Relaxed structures from a DFT study of an adlayer of CO on Al-terminated Al3Ti(110)

They can include metastable forms and reference structures, such as a clean host or a free molecule. Learned potentials proposed many of the starting structures, and made any amorphous part.

A slab (Al66C15O15Ti18), relaxed in rev-vdW-DF2 with the first 48 atoms held:
114
Lattice="10.842 0 0 -2.7105 12.9145 0 0 0 25" pbc="T T F"
Al 1.355 2.152 6
Al 4.066 2.152 6
Al 6.776 2.152 6
Al 9.487 2.152 6
Al -1.355 6.457 6
Al 1.355 6.457 6
Al 4.066 6.457 6
Al 6.776 6.457 6
Al -1.355 10.762 6
Al 1.355 10.762 6
Al 4.066 10.762 6
Al 6.776 10.762 6
Al 0 0 7.355
Ti 2.711 0 7.355
Al 5.421 0 7.355
Ti 8.132 0 7.355
Ti 0 4.305 7.355
Al 2.71 4.305 7.355
Ti 5.421 4.305 7.355
Al 8.132 4.305 7.355
Al 0 8.61 7.355
Ti 2.711 8.61 7.355
Al 5.421 8.61 7.355
Ti 8.131 8.61 7.355
Al 1.355 2.152 8.71
Al 4.066 2.152 8.71
Al 6.776 2.152 8.71
Al 9.487 2.152 8.71
Al -1.355 6.457 8.71
Al 1.355 6.457 8.71
Al 4.066 6.457 8.71
Al 6.776 6.457 8.71
Al -1.355 10.762 8.71
Al 1.355 10.762 8.71
Al 4.066 10.762 8.71
Al 6.776 10.762 8.71
Ti 0 0 10.066
Al 2.711 0 10.066
Ti 5.421 0 10.066
Al 8.132 0 10.066
Al 0 4.305 10.066
Ti 2.71 4.305 10.066
Al 5.421 4.305 10.066
Ti 8.132 4.305 10.066
Ti 0 8.61 10.066
Al 2.711 8.61 10.066
Ti 5.421 8.61 10.066
Al 8.131 8.61 10.066
Al 4.065 10.755 11.347
Al 1.344 2.175 11.37
Al 4.051 2.182 11.395
Al 6.759 2.192 11.418
Al 9.476 2.192 11.427
Al 1.387 6.416 11.403
Al 4.064 6.446 11.425
Al 6.792 6.415 11.377
Al 9.482 6.414 11.401
Al 1.328 10.758 11.427
Al -1.362 10.716 11.507
Al 6.788 10.721 11.525
Al 0.017 8.453 12.539
Al 5.576 8.501 12.627
Al 2.627 12.854 12.716
Ti 2.62 0.02 12.777
Al 10.769 0.013 12.819
Ti 8.062 0.004 12.925
Al 2.7 4.335 12.887
Al 8.137 4.257 12.877
Ti 0.022 4.37 12.947
Ti 8.214 8.546 12.886
Ti 5.387 4.327 12.991
Ti 2.742 8.729 12.999
Al 4.179 10.766 13.991
Al 1.326 2.187 14.079
Al 4.016 2.155 14.058
Al 6.705 2.174 14.142
Al 6.854 6.362 14.09
Al 9.515 2.176 14.157
Al 9.458 6.4 14.151
Al 4.139 6.546 14.203
Al 1.324 6.554 14.179
C 1.074 8.59 14.218
C 4.356 8.565 14.239
C 6.487 12.002 14.174
Al -1.073 10.174 14.278
C -1.095 12.308 14.289
C 4.034 0.137 14.363
C 7.293 0.075 14.808
C 8.365 8.577 14.812
C 5.204 4.182 15.034
C 0.076 4.284 14.977
Al 6.722 9.657 14.969
Al 1.86 10.579 15.075
O 0.389 9.527 15.197
O 4.956 9.526 15.245
O 6.905 11.43 15.238
O -1.41 11.668 15.352
O 1.504 12.312 15.45
C 8.057 2.789 15.597
C 2.733 6.129 15.734
C 1.645 1.784 16.01
O 4.373 12.786 15.971
C 6.71 6.504 16.116
C -0.927 6.759 16.104
O 7.966 8.814 16.067
O 5.107 4.099 16.209
O 0.104 4.231 16.163
O 8.096 3.426 16.596
O 2.685 5.652 16.809
C 2.643 10.182 17.01
O 1.854 1.423 17.078
O 6.59 6.376 17.247
O -0.737 7.005 17.204
O 3.313 10.003 17.908

A slab (Al66C15O15Ti18), relaxed in rev-vdW-DF2 with the first 48 atoms held:
114
Lattice="10.842 0 0 -2.7105 12.9145 0 0 0 25" pbc="T T F"
Al 1.355 2.152 6
Al 4.066 2.152 6
Al 6.776 2.152 6
Al 9.487 2.152 6
Al -1.355 6.457 6
Al 1.355 6.457 6
Al 4.066 6.457 6
Al 6.776 6.457 6
Al -1.355 10.762 6
Al 1.355 10.762 6
Al 4.066 10.762 6
Al 6.776 10.762 6
Al 0 0 7.355
Ti 2.711 0 7.355
Al 5.421 0 7.355
Ti 8.132 0 7.355
Ti 0 4.305 7.355
Al 2.71 4.305 7.355
Ti 5.421 4.305 7.355
Al 8.132 4.305 7.355
Al 0 8.61 7.355
Ti 2.711 8.61 7.355
Al 5.421 8.61 7.355
Ti 8.131 8.61 7.355
Al 1.355 2.152 8.71
Al 4.066 2.152 8.71
Al 6.776 2.152 8.71
Al 9.487 2.152 8.71
Al -1.355 6.457 8.71
Al 1.355 6.457 8.71
Al 4.066 6.457 8.71
Al 6.776 6.457 8.71
Al -1.355 10.762 8.71
Al 1.355 10.762 8.71
Al 4.066 10.762 8.71
Al 6.776 10.762 8.71
Ti 0 0 10.066
Al 2.711 0 10.066
Ti 5.421 0 10.066
Al 8.132 0 10.066
Al 0 4.305 10.066
Ti 2.71 4.305 10.066
Al 5.421 4.305 10.066
Ti 8.132 4.305 10.066
Ti 0 8.61 10.066
Al 2.711 8.61 10.066
Ti 5.421 8.61 10.066
Al 8.131 8.61 10.066
Al 1.353 2.173 11.368
Al 4.066 2.212 11.406
Al 6.778 2.178 11.354
Al 9.48 2.155 11.376
Al 1.368 6.442 11.406
Al 4.054 6.441 11.387
Al 6.786 6.408 11.37
Al 9.471 6.409 11.374
Al 1.36 10.774 11.431
Al 4.085 10.758 11.356
Al -1.36 10.718 11.535
Al 6.781 10.729 11.49
Al -0.081 8.47 12.582
Al 5.488 8.47 12.56
Al 0.001 0.001 12.792
Al 5.46 0.092 12.767
Ti 5.446 12.899 12.803
Ti 2.722 0.036 12.856
Al 8.149 4.285 12.915
Ti 5.426 4.335 12.966
Ti 0.025 4.354 12.974
Al 2.722 4.411 12.955
Ti 8.105 8.563 12.955
Ti 2.709 8.687 12.994
Al 6.741 2.138 14.031
Al 1.298 2.209 14.036
Al 6.776 6.438 13.996
Al 3.97 10.918 14.041
Al 9.41 2.099 14.085
Al 9.419 6.4 14.102
Al 4.015 2.31 14.218
C 1.07 8.641 14.2
C 4.354 8.757 14.175
C -1.018 12.064 14.203
Al 1.316 6.564 14.255
Al 4.088 6.605 14.251
Al 6.657 10.281 14.332
Al 1.437 10.972 14.44
C 3.984 0.284 14.507
Al -1.218 9.805 14.546
C 6.286 12.406 14.473
C 5.916 4.362 14.94
C 0.33 4.27 14.964
C 7.877 8.511 14.968
O 5.027 9.722 15.05
O 0.467 9.575 15.213
O -1.478 11.478 15.252
O 6.752 11.777 15.486
O 1.5 12.458 15.573
C 1.214 1.479 15.899
C 6.414 1.487 15.899
C 8.943 6.002 15.998
C 9.274 2.095 16.078
C 3.55 2.948 16.079
O 0.491 4.221 16.149
O 6.148 4.371 16.111
C 4.273 6.738 16.244
O 7.732 8.497 16.187
C 1.183 6.785 16.289
O 1.249 0.962 16.925
O 6.291 0.975 16.917
O 3.391 3.462 17.093
O 8.757 5.596 17.058
O 9.19 2.036 17.22
O 4.387 6.988 17.357
O 1.158 7.209 17.352

A slab (Al66C18O18Ti18), relaxed in rev-vdW-DF2 with the first 48 atoms held:
120
Lattice="10.842 0 0 -2.7105 12.9145 0 0 0 25" pbc="T T F"
Al 1.355 2.152 6
Al 4.066 2.152 6
Al 6.776 2.152 6
Al 9.487 2.152 6
Al -1.355 6.457 6
Al 1.355 6.457 6
Al 4.066 6.457 6
Al 6.776 6.457 6
Al -1.355 10.762 6
Al 1.355 10.762 6
Al 4.066 10.762 6
Al 6.776 10.762 6
Al 0 0 7.355
Ti 2.711 0 7.355
Al 5.421 0 7.355
Ti 8.132 0 7.355
Ti 0 4.305 7.355
Al 2.71 4.305 7.355
Ti 5.421 4.305 7.355
Al 8.132 4.305 7.355
Al 0 8.61 7.355
Ti 2.711 8.61 7.355
Al 5.421 8.61 7.355
Ti 8.131 8.61 7.355
Al 1.355 2.152 8.71
Al 4.066 2.152 8.71
Al 6.776 2.152 8.71
Al 9.487 2.152 8.71
Al -1.355 6.457 8.71
Al 1.355 6.457 8.71
Al 4.066 6.457 8.71
Al 6.776 6.457 8.71
Al -1.355 10.762 8.71
Al 1.355 10.762 8.71
Al 4.066 10.762 8.71
Al 6.776 10.762 8.71
Ti 0 0 10.066
Al 2.711 0 10.066
Ti 5.421 0 10.066
Al 8.132 0 10.066
Al 0 4.305 10.066
Ti 2.71 4.305 10.066
Al 5.421 4.305 10.066
Ti 8.132 4.305 10.066
Ti 0 8.61 10.066
Al 2.711 8.61 10.066
Ti 5.421 8.61 10.066
Al 8.131 8.61 10.066
Al 6.8 6.429 11.344
Al 9.484 2.149 11.38
Al 1.352 2.17 11.353
Al 4.052 2.171 11.39
Al 6.755 2.181 11.366
Al 1.393 6.408 11.393
Al 9.491 6.411 11.407
Al 4.07 6.451 11.408
Al 1.343 10.755 11.446
Al 4.06 10.751 11.368
Al 6.777 10.743 11.525
Al -1.375 10.778 11.457
Al 0.051 8.446 12.551
Al 5.6 8.507 12.6
Ti 2.674 -0.001 12.801
Al 10.835 0.021 12.811
Ti 8.247 8.589 12.833
Al 2.573 12.904 12.782
Al 2.667 4.326 12.937
Al 8.089 4.305 12.905
Ti 8.013 0.001 13.008
Ti -0.041 4.335 12.97
Ti 5.361 4.346 12.951
Ti 2.769 8.666 13.004
Al 6.872 6.427 14.03
Al 4.117 10.75 14.001
Al 1.335 2.127 14.056
Al 4.006 2.081 14.082
Al 6.741 2.218 14.098
Al 9.444 2.187 14.072
Al -1.331 6.528 14.136
Al -0.96 10.585 14.146
C 6.643 12.123 14.142
Al 4.144 6.532 14.196
C 4.436 8.585 14.21
Al 1.387 6.439 14.269
C 1.041 8.448 14.261
C 0.807 12.333 14.419
C 8.425 8.696 14.743
Al 6.779 9.766 14.847
C -0.606 4.294 14.899
C 4.841 4.298 14.888
C 4.515 12.859 14.854
O 0.268 9.464 15.119
O 5.033 9.582 15.203
Al 1.918 10.184 15.165
O 7.111 11.505 15.196
O 1.325 11.91 15.519
C 9.602 1.522 15.953
C 1.457 2.292 16.037
C 7.038 2.681 16.026
C 6.957 6.304 16.025
O 8.045 8.939 15.983
C -1.381 11.429 16.046
O 4.281 12.717 16.022
C 4.262 1.695 16.055
O 4.57 4.285 16.06
O 9.942 4.269 16.066
C -0.987 6.851 16.143
C 1.628 5.825 16.168
C 4.16 6.879 16.179
O 9.599 1.043 16.997
O -1.466 12.026 17.01
O 7.134 3.028 17.115
O 6.994 6.057 17.148
C 2.638 9.97 17.118
O 4.348 1.387 17.154
O 1.51 2.391 17.182
O 1.733 5.409 17.235
O -0.917 7.146 17.246
O 4.119 7.363 17.224
O 3.257 10.184 18.049

A slab (Al66C18O18Ti18), relaxed in rev-vdW-DF2 with the first 48 atoms held:
120
Lattice="10.842 0 0 -2.7105 12.9145 0 0 0 25" pbc="T T F"
Al 1.355 2.152 6
Al 4.066 2.152 6
Al 6.776 2.152 6
Al 9.487 2.152 6
Al -1.355 6.457 6
Al 1.355 6.457 6
Al 4.066 6.457 6
Al 6.776 6.457 6
Al -1.355 10.762 6
Al 1.355 10.762 6
Al 4.066 10.762 6
Al 6.776 10.762 6
Al 0 0 7.355
Ti 2.711 0 7.355
Al 5.421 0 7.355
Ti 8.132 0 7.355
Ti 0 4.305 7.355
Al 2.71 4.305 7.355
Ti 5.421 4.305 7.355
Al 8.132 4.305 7.355
Al 0 8.61 7.355
Ti 2.711 8.61 7.355
Al 5.421 8.61 7.355
Ti 8.131 8.61 7.355
Al 1.355 2.152 8.71
Al 4.066 2.152 8.71
Al 6.776 2.152 8.71
Al 9.487 2.152 8.71
Al -1.355 6.457 8.71
Al 1.355 6.457 8.71
Al 4.066 6.457 8.71
Al 6.776 6.457 8.71
Al -1.355 10.762 8.71
Al 1.355 10.762 8.71
Al 4.066 10.762 8.71
Al 6.776 10.762 8.71
Ti 0 0 10.066
Al 2.711 0 10.066
Ti 5.421 0 10.066
Al 8.132 0 10.066
Al 0 4.305 10.066
Ti 2.71 4.305 10.066
Al 5.421 4.305 10.066
Ti 8.132 4.305 10.066
Ti 0 8.61 10.066
Al 2.711 8.61 10.066
Ti 5.421 8.61 10.066
Al 8.131 8.61 10.066
Al 1.33 6.417 11.348
Al 1.349 2.179 11.355
Al 4.048 2.186 11.368
Al 6.785 2.18 11.364
Al 9.47 2.163 11.399
Al 4.034 6.412 11.373
Al 6.803 6.417 11.352
Al 9.483 6.465 11.387
Al 6.743 10.716 11.415
Al 4.074 10.782 11.365
Al -1.391 10.734 11.52
Al 1.403 10.79 11.61
Al 5.425 8.411 12.627
Al -2.634 12.874 12.644
Al 5.373 0.211 12.716
Al -0.159 8.647 12.769
Ti 7.992 8.598 12.812
Ti 2.703 0.032 12.917
Al 2.654 4.34 12.852
Ti 5.383 4.331 12.944
Al 8.094 4.318 12.92
Ti 2.74 8.51 12.908
Ti -0.072 4.314 12.954
Ti 5.278 12.886 13.046
C 1.491 11.742 13.622
Al 3.481 10.97 14.011
Al 4.066 2.243 14.053
Al 6.825 2.214 14.097
Al 1.4 2.35 14.121
Al 4.064 6.431 14.13
Al 6.805 6.453 14.061
Al 9.443 6.569 14.052
C 4.156 9.025 14.127
Al 6.431 10.51 14.144
C 6.986 12.663 14.147
Al 9.533 1.991 14.168
Al 1.352 6.359 14.217
C 1.137 8.331 14.199
C 1.936 0.301 14.668
C 7.744 8.763 14.805
C -0.655 4.342 14.877
C 4.836 4.332 14.889
C 4.563 12.771 14.921
O 4.851 9.894 14.992
O 1.906 11.18 14.954
Al -1.657 11.43 15.15
O 7.373 11.688 15.226
Al 0.848 9.768 15.405
O 1.514 0.176 15.888
C 4.242 1.45 15.877
O -0.694 10.273 15.923
O 9.874 4.335 16.038
C 6.949 6.155 16.049
C -1.093 6.998 16.028
C 4.291 7.161 15.974
O 7.539 8.84 15.989
C 9.623 1.652 16.143
C 6.9 2.559 16.09
C 1.643 2.761 16.089
O 4.551 4.34 16.06
O 4.34 12.677 16.089
C 1.639 6.1 16.181
O 4.265 0.893 16.882
O 4.285 7.671 17.008
O -1.042 7.315 17.127
O 9.66 1.301 17.232
O 6.949 2.859 17.194
O 1.726 3.096 17.182
O 7.02 5.844 17.152
O 1.769 6.009 17.321
C 1.673 9.49 17.354
O 1.989 9.299 18.421

A slab (Al66C18O18Ti18), relaxed in rev-vdW-DF2 with the first 48 atoms held:
120
Lattice="10.842 0 0 -2.7105 12.9145 0 0 0 25" pbc="T T F"
Al 1.355 2.152 6
Al 4.066 2.152 6
Al 6.776 2.152 6
Al 9.487 2.152 6
Al -1.355 6.457 6
Al 1.355 6.457 6
Al 4.066 6.457 6
Al 6.776 6.457 6
Al -1.355 10.762 6
Al 1.355 10.762 6
Al 4.066 10.762 6
Al 6.776 10.762 6
Al 0 0 7.355
Ti 2.711 0 7.355
Al 5.421 0 7.355
Ti 8.132 0 7.355
Ti 0 4.305 7.355
Al 2.71 4.305 7.355
Ti 5.421 4.305 7.355
Al 8.132 4.305 7.355
Al 0 8.61 7.355
Ti 2.711 8.61 7.355
Al 5.421 8.61 7.355
Ti 8.131 8.61 7.355
Al 1.355 2.152 8.71
Al 4.066 2.152 8.71
Al 6.776 2.152 8.71
Al 9.487 2.152 8.71
Al -1.355 6.457 8.71
Al 1.355 6.457 8.71
Al 4.066 6.457 8.71
Al 6.776 6.457 8.71
Al -1.355 10.762 8.71
Al 1.355 10.762 8.71
Al 4.066 10.762 8.71
Al 6.776 10.762 8.71
Ti 0 0 10.066
Al 2.711 0 10.066
Ti 5.421 0 10.066
Al 8.132 0 10.066
Al 0 4.305 10.066
Ti 2.71 4.305 10.066
Al 5.421 4.305 10.066
Ti 8.132 4.305 10.066
Ti 0 8.61 10.066
Al 2.711 8.61 10.066
Ti 5.421 8.61 10.066
Al 8.131 8.61 10.066
Al 4.053 10.75 11.349
Al 9.478 2.146 11.378
Al 1.343 2.181 11.366
Al 4.053 2.204 11.38
Al 6.764 2.178 11.365
Al 1.38 6.422 11.395
Al 6.794 6.427 11.364
Al 9.485 6.407 11.407
Al 4.064 6.456 11.407
Al -1.35 10.722 11.53
Al 1.336 10.749 11.46
Al 6.778 10.727 11.534
Al 0.016 8.444 12.563
Al 5.554 8.51 12.606
Al 5.335 0.02 12.717
Ti 2.651 0.092 12.794
Al 8.06 12.888 12.777
Al 8.096 4.289 12.905
Al 2.678 4.365 12.93
Ti 8.194 8.543 12.88
Ti -0.035 4.318 12.966
Ti 5.368 4.344 12.95
Ti 2.715 8.676 12.998
Ti 5.286 12.912 12.981
Al 4.079 10.737 13.956
Al 1.369 2.216 14.089
Al 4.033 2.153 14.11
Al 6.767 2.212 14.098
Al 9.459 2.159 14.069
Al -1.329 6.448 14.138
Al 6.869 6.384 14.069
Al 4.128 6.531 14.203
C 4.39 8.568 14.209
C 6.615 12.101 14.158
Al 1.383 6.399 14.284
C 1.005 8.375 14.289
Al -1.165 10.104 14.341
C -1.134 12.355 14.263
C 1.109 12.525 14.26
C 8.207 8.531 14.804
C 4.461 12.834 14.806
C -0.568 4.242 14.902
C 4.891 4.322 14.895
Al 6.662 9.743 14.964
Al 1.854 10.18 15.108
O 4.911 9.593 15.228
O 6.952 11.479 15.243
O 0.249 9.388 15.253
O -1.386 11.68 15.314
O 1.432 11.969 15.363
C 9.585 1.454 15.931
C 7.036 2.624 16.042
O 4.201 12.676 15.968
C 4.274 1.734 16.069
C 1.447 2.08 16.068
O -0.858 4.188 16.07
O 4.631 4.302 16.07
C 6.956 6.202 16.066
C -0.997 6.798 16.139
O 7.799 8.765 16.059
C 1.654 5.7 16.155
C 4.144 6.877 16.192
O 9.567 0.952 16.963
O 7.143 2.935 17.141
C 2.626 10.065 17.068
O 4.338 1.388 17.159
O 1.488 1.968 17.212
O 1.79 5.179 17.171
O 6.991 5.912 17.178
O -0.932 7.094 17.243
O 4.087 7.371 17.231
O 3.241 10.246 18.004

A slab (Al66C21O21Ti18), relaxed in rev-vdW-DF2 with the first 48 atoms held:
126
Lattice="10.842 0 0 -2.7105 12.9145 0 0 0 25" pbc="T T F"
Al 1.355 2.152 6
Al 4.066 2.152 6
Al 6.776 2.152 6
Al 9.487 2.152 6
Al -1.355 6.457 6
Al 1.355 6.457 6
Al 4.066 6.457 6
Al 6.776 6.457 6
Al -1.355 10.762 6
Al 1.355 10.762 6
Al 4.066 10.762 6
Al 6.776 10.762 6
Al 0 0 7.355
Ti 2.711 0 7.355
Al 5.421 0 7.355
Ti 8.132 0 7.355
Ti 0 4.305 7.355
Al 2.71 4.305 7.355
Ti 5.421 4.305 7.355
Al 8.132 4.305 7.355
Al 0 8.61 7.355
Ti 2.711 8.61 7.355
Al 5.421 8.61 7.355
Ti 8.131 8.61 7.355
Al 1.355 2.152 8.71
Al 4.066 2.152 8.71
Al 6.776 2.152 8.71
Al 9.487 2.152 8.71
Al -1.355 6.457 8.71
Al 1.355 6.457 8.71
Al 4.066 6.457 8.71
Al 6.776 6.457 8.71
Al -1.355 10.762 8.71
Al 1.355 10.762 8.71
Al 4.066 10.762 8.71
Al 6.776 10.762 8.71
Ti 0 0 10.066
Al 2.711 0 10.066
Ti 5.421 0 10.066
Al 8.132 0 10.066
Al 0 4.305 10.066
Ti 2.71 4.305 10.066
Al 5.421 4.305 10.066
Ti 8.132 4.305 10.066
Ti 0 8.61 10.066
Al 2.711 8.61 10.066
Ti 5.421 8.61 10.066
Al 8.131 8.61 10.066
Al 9.475 2.15 11.37
Al 1.348 2.179 11.396
Al 4.042 2.185 11.391
Al 6.74 2.194 11.404
Al 1.376 6.44 11.392
Al 6.772 6.429 11.362
Al 9.476 6.413 11.426
Al 4.056 6.463 11.45
Al 1.339 10.733 11.405
Al 4.058 10.737 11.351
Al -1.341 10.719 11.454
Al 6.771 10.704 11.505
Al -0.003 8.455 12.579
Al 5.584 8.518 12.618
Al 2.637 12.802 12.719
Al 8.039 12.811 12.679
Ti 2.701 0.056 12.816
Al 7.985 4.335 12.76
Al 2.614 4.363 12.818
Ti 7.979 0.082 12.883
Ti 8.224 8.596 12.981
Ti 2.776 8.717 13.017
Ti -0.001 4.263 13.183
Ti 5.256 4.353 13.274
Al 4.218 10.735 13.965
Al 9.47 2.001 14.104
Al 6.694 6.553 14.113
C 6.561 12.218 14.108
Al 1.339 2.003 14.191
Al 4.076 1.967 14.174
Al 6.761 2.225 14.227
C 1.06 8.652 14.218
Al -0.967 10.532 14.172
C -1.445 12.681 14.248
Al 9.365 6.446 14.266
Al 1.239 6.586 14.34
Al 3.969 6.595 14.34
C 4.451 8.546 14.261
C 1.116 12.523 14.309
C 9.164 4.007 14.393
C 3.863 4.17 14.703
C 4.383 12.851 14.661
C 8.74 8.573 14.912
Al 6.91 9.81 14.945
C 0.615 4.261 15.077
C 5.993 4.478 15.094
O 0.381 9.681 15.105
O 5.104 9.574 15.155
Al 2.012 10.379 15.168
O 6.841 11.619 15.194
O -1.538 11.874 15.302
O 1.473 12.12 15.479
O 8.85 4.21 15.732
O 3.393 4.188 15.841
O 4.164 12.61 15.832
C 9.765 1.401 16.006
C 8.976 5.61 16.127
C 6.41 7.074 16.069
O 9.053 8.513 16.1
C 1.687 1.741 16.163
C 4.373 1.724 16.175
C 7.168 2.239 16.297
O 0.731 4.236 16.252
O 6.139 4.528 16.276
C 3.708 6.456 16.347
C 0.881 6.937 16.32
O 9.852 0.921 17.044
O 6.394 7.463 17.148
C 2.782 9.931 17.064
C 7.389 9.961 17.079
O 1.732 1.359 17.243
O 4.515 1.596 17.304
O 8.861 5.864 17.286
O 0.808 7.489 17.322
O 7.271 2.155 17.428
O 3.601 6.68 17.47
O 3.553 9.887 17.902
O 7.592 10.241 18.155

A slab (Al66C21O21Ti18), relaxed in rev-vdW-DF2 with the first 48 atoms held:
126
Lattice="10.842 0 0 -2.7105 12.9145 0 0 0 25" pbc="T T F"
Al 1.355 2.152 6
Al 4.066 2.152 6
Al 6.776 2.152 6
Al 9.487 2.152 6
Al -1.355 6.457 6
Al 1.355 6.457 6
Al 4.066 6.457 6
Al 6.776 6.457 6
Al -1.355 10.762 6
Al 1.355 10.762 6
Al 4.066 10.762 6
Al 6.776 10.762 6
Al 0 0 7.355
Ti 2.711 0 7.355
Al 5.421 0 7.355
Ti 8.132 0 7.355
Ti 0 4.305 7.355
Al 2.71 4.305 7.355
Ti 5.421 4.305 7.355
Al 8.132 4.305 7.355
Al 0 8.61 7.355
Ti 2.711 8.61 7.355
Al 5.421 8.61 7.355
Ti 8.131 8.61 7.355
Al 1.355 2.152 8.71
Al 4.066 2.152 8.71
Al 6.776 2.152 8.71
Al 9.487 2.152 8.71
Al -1.355 6.457 8.71
Al 1.355 6.457 8.71
Al 4.066 6.457 8.71
Al 6.776 6.457 8.71
Al -1.355 10.762 8.71
Al 1.355 10.762 8.71
Al 4.066 10.762 8.71
Al 6.776 10.762 8.71
Ti 0 0 10.066
Al 2.711 0 10.066
Ti 5.421 0 10.066
Al 8.132 0 10.066
Al 0 4.305 10.066
Ti 2.71 4.305 10.066
Al 5.421 4.305 10.066
Ti 8.132 4.305 10.066
Ti 0 8.61 10.066
Al 2.711 8.61 10.066
Ti 5.421 8.61 10.066
Al 8.131 8.61 10.066
Al 6.749 2.128 11.385
Al 1.317 2.17 11.395
Al 4.029 2.169 11.409
Al 9.45 2.163 11.386
Al 1.377 6.427 11.414
Al 9.471 6.424 11.414
Al 1.352 10.74 11.418
Al 4.054 10.743 11.364
Al -1.326 10.772 11.447
Al 6.794 10.776 11.423
Al 4.066 6.445 11.494
Al 6.78 6.433 11.458
Al 5.512 8.645 12.486
Al -0.041 8.498 12.572
Al 7.952 12.863 12.739
Al 2.62 4.296 12.847
Al 2.638 12.837 12.766
Al 8.012 4.236 12.861
Ti 8.207 8.72 12.856
Ti 5.317 12.862 12.892
Ti 2.528 0.003 13.046
Ti 2.775 8.64 13.001
Ti -0.118 4.347 13.332
Ti 5.309 4.413 13.293
Al 4.142 10.711 13.966
Al 9.42 1.928 14.14
Al 6.708 2.059 14.123
Al 4.032 1.943 14.234
Al 9.265 6.619 14.169
C 4.688 8.395 14.248
C 1.08 8.616 14.171
Al 6.776 10.546 14.227
Al 1.315 2.171 14.254
Al 1.221 6.581 14.316
Al 6.514 7.059 14.262
Al -0.937 10.6 14.303
C 1.185 12.47 14.344
Al 3.898 6.538 14.41
C -1.579 12.824 14.451
C 4.098 4.15 14.846
C 9.42 4.197 14.827
C 8.355 8.948 14.797
C 4.82 12.667 14.824
C 6.243 4.804 15.013
O 5.246 9.601 15.006
C 0.764 4.434 15.096
O 0.394 9.543 15.114
Al 2.03 10.258 15.189
O 1.611 12.002 15.497
O -2.19 12.729 15.573
O 8.983 4.062 15.947
O 3.687 4.09 15.995
O 8.413 8.951 16.041
O 4.528 12.58 15.997
C 4.112 1.592 16.25
C 9.501 1.579 16.155
C 6.813 2.214 16.155
O 6.526 4.932 16.164
C 9.255 6.643 16.246
C 6.975 11.114 16.25
C 1.382 2.027 16.344
O 1.025 4.439 16.261
C 1.107 7.045 16.275
C 6.485 7.459 16.366
C 3.81 6.405 16.465
C -0.991 11.05 16.471
C 2.891 9.873 17.054
O 9.469 1.326 17.27
O 6.78 2.367 17.287
O 1.113 7.627 17.272
O 4.182 1.325 17.359
O 9.233 6.519 17.384
O 6.815 11.338 17.352
O 1.442 1.867 17.473
O 6.331 7.655 17.477
O 3.708 6.587 17.593
O -0.81 11.185 17.587
O 3.724 9.804 17.828

A slab (Al66C21O21Ti18), relaxed in rev-vdW-DF2 with the first 48 atoms held:
126
Lattice="10.842 0 0 -2.7105 12.9145 0 0 0 25" pbc="T T F"
Al 1.355 2.152 6
Al 4.066 2.152 6
Al 6.776 2.152 6
Al 9.487 2.152 6
Al -1.355 6.457 6
Al 1.355 6.457 6
Al 4.066 6.457 6
Al 6.776 6.457 6
Al -1.355 10.762 6
Al 1.355 10.762 6
Al 4.066 10.762 6
Al 6.776 10.762 6
Al 0 0 7.355
Ti 2.711 0 7.355
Al 5.421 0 7.355
Ti 8.132 0 7.355
Ti 0 4.305 7.355
Al 2.71 4.305 7.355
Ti 5.421 4.305 7.355
Al 8.132 4.305 7.355
Al 0 8.61 7.355
Ti 2.711 8.61 7.355
Al 5.421 8.61 7.355
Ti 8.131 8.61 7.355
Al 1.355 2.152 8.71
Al 4.066 2.152 8.71
Al 6.776 2.152 8.71
Al 9.487 2.152 8.71
Al -1.355 6.457 8.71
Al 1.355 6.457 8.71
Al 4.066 6.457 8.71
Al 6.776 6.457 8.71
Al -1.355 10.762 8.71
Al 1.355 10.762 8.71
Al 4.066 10.762 8.71
Al 6.776 10.762 8.71
Ti 0 0 10.066
Al 2.711 0 10.066
Ti 5.421 0 10.066
Al 8.132 0 10.066
Al 0 4.305 10.066
Ti 2.71 4.305 10.066
Al 5.421 4.305 10.066
Ti 8.132 4.305 10.066
Ti 0 8.61 10.066
Al 2.711 8.61 10.066
Ti 5.421 8.61 10.066
Al 8.131 8.61 10.066
Al 1.357 6.443 11.346
Al 6.775 6.433 11.348
Al 9.488 2.127 11.377
Al 1.355 2.176 11.353
Al 4.06 2.173 11.399
Al 6.757 2.171 11.398
Al 4.055 6.433 11.397
Al 9.474 6.432 11.422
Al 4.053 10.779 11.414
Al -1.36 10.766 11.469
Al 1.336 10.761 11.479
Al 6.783 10.759 11.55
Al -0.008 8.497 12.63
Al 5.609 8.557 12.592
Al 0.035 0.014 12.737
Ti 2.688 0.077 12.754
Al 2.623 4.28 12.769
Al 7.977 4.312 12.772
Al 2.601 12.908 12.827
Ti 2.738 8.604 12.886
Ti 8.244 8.603 12.967
Ti 5.321 12.899 13.026
Ti -0.018 4.3 13.116
Ti 5.265 4.365 13.245
C 1.291 9.282 13.97
Al 1.298 2.062 14.068
Al 9.426 2.065 14.115
Al 1.335 6.512 14.088
Al 6.754 6.539 14.071
C 4.357 8.677 14.129
Al -0.844 10.851 14.149
C 6.792 12.132 14.053
Al 4.013 2.004 14.162
Al 6.688 2.086 14.224
Al 4.024 6.637 14.248
Al 3.834 10.758 14.17
Al 9.437 6.544 14.258
C 9.197 4.098 14.385
C 0.579 12.688 14.528
C 3.888 4.307 14.699
C 8.815 8.778 14.877
Al 6.801 9.752 14.863
C 4.876 12.675 14.928
C 0.655 4.364 14.99
O 0.658 9.954 14.993
C 6.035 4.428 15.06
O 4.984 9.577 15.117
O 7.263 11.499 15.107
O 8.909 4.304 15.727
O 3.408 4.37 15.821
Al 1.955 11 15.819
O 0.934 12.496 15.777
C 0.936 7.189 15.931
C 9.752 1.513 16.012
C 1.602 1.858 16.046
C 6.589 6.998 16.019
C 9.13 5.701 16.123
O -1.724 8.838 16.07
O 4.814 12.453 16.105
C 4.281 1.946 16.184
O 0.787 4.392 16.165
O 6.196 4.477 16.238
C 3.735 6.808 16.229
C -1.354 11.348 16.203
C 7.1 2.177 16.268
O 0.846 7.703 16.955
O 9.841 1.071 17.067
O 6.583 7.298 17.129
C 6.787 9.892 17.092
O 1.655 1.613 17.169
O 4.421 1.975 17.321
O 9.092 5.956 17.287
O 3.635 7.17 17.314
O -1.615 11.691 17.254
O 7.204 2.095 17.401
C 1.772 10.504 17.869
O 6.632 10.15 18.181
O 2.215 10.067 18.827
